Relaxed structures from a DFT study of the aqueous cleavage of the Si-N bond of Si(OH)3-NH2 (a cluster model of silicon nitride) by acid hydrolysis with H3O⁺; 3 further explicit waters

They can include metastable forms and fragments. Learned potentials proposed many of the starting structures.

The reactants' complex (14 H, 1 N, 7 O and 1 Si atoms, charge +1, singlet), relaxed in B3LYP-D4 in a continuum of water:
23
pbc="F F F"
O -1.227 3.153 1.372
Si -0.738 1.759 0.711
O 0.381 2.105 -0.386
O -0.405 0.654 1.833
N -2.155 1.073 -0.233
O 2.895 -1.297 -0.067
O 0.434 -1.741 1.058
O -1.042 -1.324 -1.221
O 1.268 0.131 -1.852
H -1.749 3.157 2.189
H 0.764 1.37 -0.969
H -0.078 -0.261 1.59
H -2.467 1.698 -0.988
H -1.889 0.159 -0.678
H 3.526 -0.783 0.462
H -2.978 0.887 0.356
H 3.405 -2.048 -0.411
H 0.417 -2.464 1.705
H 1.365 -1.675 0.734
H -1.51 -2.057 -1.648
H -0.613 -1.696 -0.415
H 1.919 -0.35 -1.295
H 0.475 -0.449 -1.846

The products' complex (14 H, 1 N, 7 O and 1 Si atoms, charge +1, singlet), relaxed in B3LYP-D4 in a continuum of water:
23
pbc="F F F"
O 0.715 1.537 -1.307
Si 0.745 2.159 0.227
O -0.817 2.315 0.658
O 1.491 3.611 0.278
N -1.088 -0.698 -1.59
O 1.62 1.223 1.23
O 0.495 -1.221 1.607
O -1.956 -0.11 1.085
O 0.751 -2.714 -0.698
H 1.563 1.332 -1.732
H -1.33 1.487 0.842
H 1.189 4.314 -0.317
H -1.682 -0.555 -0.751
H -1.666 -0.84 -2.424
H -0.477 -1.522 -1.421
H 0.645 -1.824 0.839
H 1.283 0.306 1.402
H -1.184 -0.604 1.453
H 0.753 -1.722 2.396
H -0.485 0.139 -1.7
H -2.697 -0.256 1.692
H 1.631 -2.706 -1.11
H 0.498 -3.65 -0.662

An intermediate (14 H, 1 N, 7 O and 1 Si atoms, charge +1, singlet), relaxed in B3LYP-D4 in a continuum of water:
23
pbc="F F F"
O -1.192 -0.615 -0.642
Si -0.637 0.916 -0.883
O -1.334 2.179 -0.069
O 0.547 1.193 -2.008
N -1.949 1.144 -2.268
O 0.041 -2.255 1.224
O -0.29 -0.009 2.767
O 0.69 0.772 0.481
O 2.419 -1.233 0.167
H -0.772 -1.199 0.03
H -0.898 2.499 0.734
H 1.462 1.259 -1.701
H -2.904 1.029 -1.912
H -1.905 2.072 -2.701
H -0.13 -3.208 1.252
H 0.965 -2.146 0.912
H -1.834 0.459 -3.022
H 0.337 0.575 1.411
H -0.235 -0.948 2.479
H 1.4 0.084 0.324
H 0.303 0.066 3.531
H 3.264 -1.17 0.641
H 2.653 -1.466 -0.746

An intermediate (14 H, 1 N, 7 O and 1 Si atoms, charge +1, singlet), relaxed in B3LYP-D4 in a continuum of water:
23
pbc="F F F"
O -2.723 0.709 0.611
Si -1.155 0.134 0.571
O -0.018 0.822 1.607
O -0.741 -1.253 -0.239
N -1.758 -1.079 2.021
O 1.637 0.878 -1.679
O 2.605 0.789 0.705
O 0.998 -1.516 -2.533
O -0.653 1.186 -0.762
H -2.94 1.363 -0.07
H -0.022 0.56 2.539
H -0.266 -1.197 -1.09
H -2.143 -0.584 2.832
H -1.01 -1.689 2.367
H -2.501 -1.697 1.682
H 1.571 -0.05 -2.062
H 2.168 0.825 -0.807
H 3.081 1.59 0.975
H 1.714 0.852 1.129
H 0.711 -1.563 -3.459
H 1.582 -2.281 -2.405
H -0.784 2.134 -0.604
H 0.647 1.065 -1.331
